Relaxed surfaces of MgIn2GeN4 (I-42m)

Miller indices refer to the conventional cell with roughly a = 4.8 Å, c = 9.3 Å. A slab's termination, or an adsorbate's site, needn't be the most stable one. Unless it was free, the lattice is the bulk crystal's, which may come from another functional.

A (110) slab (3 Ge, 6 In, 3 Mg and 12 N atoms), relaxed in r2SCAN with the first 8 atoms held:
24
Lattice="5.7706 0 0 -1.7147 5.5099 0 0 0 23.0325" pbc="T T F"
N 4.94 0.611 10.591
In 2.885 0 10.731
In -0.857 2.755 10.731
N 1.198 3.366 10.871
Mg 0 0 12.442
N 1.927 0.879 12.442
Ge 2.028 2.755 12.442
N 3.789 3.408 12.442
N 1.231 3.342 7.159
In -0.676 2.701 7.432
In 1.276 5.353 7.432
N 4.903 0.639 7.486
Ge 5.764 0.005 9.006
N 1.751 0.663 8.992
Mg 2.051 2.738 8.988
N 3.943 3.641 8.992
N 1.185 3.376 14.006
In -0.852 2.758 14.197
In 1.169 5.504 14.197
N 4.904 0.638 14.287
Ge -1.515 5.363 15.576
Mg 2.131 2.679 15.724
N 1.733 0.696 15.885
N 3.907 3.648 15.885

A (102) slab (7 Ge, 14 In, 7 Mg and 28 N atoms), relaxed in r2SCAN:
56
Lattice="4.8378 0 0 0 13.4167 0 0 0 24.7209" pbc="T T F"
N 3.58 6.568 7.164
N 3.793 3.283 7.407
Mg 2.571 4.887 7.413
N 3.544 10.147 7.356
N 3.412 13.163 7.356
In 2.577 1.643 7.504
In 2.592 8.303 7.47
Ge 2.612 11.596 7.683
Ge 4.812 3.233 8.941
N 1.098 4.728 8.918
In 4.797 6.565 8.907
N 1.236 11.57 8.895
N 1.09 1.702 9.016
Mg 0 9.888 9.005
In 0.005 13.306 8.991
N 1.265 8.27 9.189
N 3.709 3.137 10.492
In 2.4 4.854 10.645
Mg 2.402 1.489 10.692
N 3.528 6.674 10.712
Ge 2.392 8.163 10.702
N 3.499 9.697 10.669
In 2.396 11.522 10.763
N 3.7 13.229 10.838
N 1.295 8.098 12.228
N 1.063 1.25 12.304
In 4.803 3.115 12.338
Mg 4.817 6.439 12.36
In 4.803 9.763 12.383
N 1.063 11.628 12.416
Ge 4.801 13.147 12.36
N 1.295 4.78 12.493
N 3.7 13.066 13.883
In 2.396 1.356 13.958
Ge 2.392 4.715 14.019
N 3.528 6.203 14.009
Mg 2.402 11.389 14.029
N 3.499 3.181 14.052
In 2.4 8.024 14.076
N 3.709 9.741 14.229
N 1.265 4.608 15.532
Mg 0 2.99 15.716
N 1.09 11.176 15.705
In 0.005 12.989 15.73
N 1.236 1.308 15.826
In 4.797 6.313 15.814
N 1.098 8.15 15.803
Ge 4.812 9.645 15.779
Ge 2.612 1.282 17.038
In 2.577 11.235 17.217
In 2.592 4.575 17.251
Mg 2.571 7.991 17.308
N 3.793 9.594 17.314
N 3.544 2.731 17.365
N 3.412 13.132 17.365
N 3.58 6.31 17.557

A (001) slab (3 Ge, 6 In, 3 Mg and 12 N atoms), relaxed in r2SCAN with the first 8 atoms held:
24
Lattice="4.8378 0 0 0 4.8378 0 0 0 27.2511" pbc="T T F"
Ge 0 0 11.817
Mg 2.419 2.419 11.817
N 3.728 1.11 12.848
N 1.11 3.728 12.848
In 2.419 0 14.141
In 0 2.419 14.141
N 1.309 1.309 15.434
N 3.529 3.529 15.434
Ge 2.419 2.419 7.054
Mg 0 0 7.226
N 3.544 1.294 8.176
N 1.294 3.544 8.176
In 2.419 0 9.492
In 0 2.419 9.492
N 1.114 1.114 10.786
N 3.724 3.724 10.786
Mg 0 0 16.507
Ge 2.419 2.419 16.46
N 3.496 1.342 17.518
N 1.342 3.496 17.518
In 2.419 0 18.817
In 0 2.419 18.817
N 0.461 0.461 19.778
N 4.377 4.377 19.778

A (112) slab (4 Ge, 8 In, 4 Mg and 16 N atoms), relaxed in r2SCAN with the first 12 atoms held:
32
Lattice="5.7706 0 0 0 6.8417 0 0 0 25.1339" pbc="T T F"
Mg 1.715 0 11.8
In 4.6 1.71 11.8
Ge 1.715 3.421 11.8
In 4.6 5.131 11.8
N 2.545 1.851 12.412
N 2.545 4.991 12.412
N 5.724 3.421 12.454
N 5.558 0 12.68
Ge 5.457 0 14.555
In 2.572 1.71 14.555
Mg 5.457 3.421 14.555
In 2.572 5.131 14.555
N 5.518 0 7.756
In 0.868 1.562 8.897
In 0.868 5.28 8.897
Ge 4.078 0 9.04
Mg 3.696 3.421 9.348
N 2.241 0 9.566
N 4.63 1.676 9.718
N 4.63 5.166 9.718
N 1.718 3.421 9.774
N 3.693 0 15.141
N 0.53 1.537 15.208
N 0.53 5.305 15.208
N 3.531 3.421 15.369
Mg 3.581 0 17.233
In 0.263 1.874 17.337
Ge 3.33 3.421 17.302
In 0.263 4.967 17.337
N 1.553 3.421 17.802
N 4.043 1.818 17.881
N 4.043 5.024 17.881

A (110) slab (6 Ge, 12 In, 6 Mg and 24 N atoms), relaxed in r2SCAN:
48
Lattice="6.8417 0 0 0 9.2946 0 0 0 24.6026" pbc="T T F"
N 1.832 8.346 7.195
N 5.01 8.346 7.195
Mg 0 9.119 7.39
Ge 3.421 9.046 7.458
N 3.421 1.259 8.599
In 1.67 6.757 8.682
In 5.171 6.757 8.682
N 0 5.542 8.829
N 0 1.162 8.971
In 1.709 2.382 9.054
In 5.133 2.382 9.054
N 3.421 5.665 9.095
N 1.572 8.295 10.47
N 5.27 8.295 10.47
Mg 0 4.692 10.644
Ge 3.421 4.708 10.635
Ge 0 9.292 10.574
Mg 3.421 9.277 10.574
N 1.856 3.655 10.688
N 4.986 3.655 10.688
N 0 1.078 12.11
N 3.421 5.711 12.226
In 1.704 7 12.181
In 5.138 7 12.181
N 3.421 1.064 12.377
In 1.704 2.353 12.422
In 5.138 2.353 12.422
N 0 5.725 12.492
N 1.856 8.302 13.915
N 4.986 8.302 13.915
Mg 0 0.045 13.959
Ge 3.421 0.061 13.968
Ge 0 4.645 14.028
Mg 3.421 4.63 14.028
N 1.572 3.647 14.133
N 5.27 3.647 14.133
N 3.421 1.018 15.508
In 1.709 7.029 15.549
In 5.133 7.029 15.549
N 0 5.809 15.631
N 0 0.895 15.774
In 1.67 2.11 15.921
In 5.171 2.11 15.921
N 3.421 5.906 16.003
Ge 3.421 4.399 17.144
Mg 0 4.472 17.212
N 1.832 3.698 17.408
N 5.01 3.698 17.408
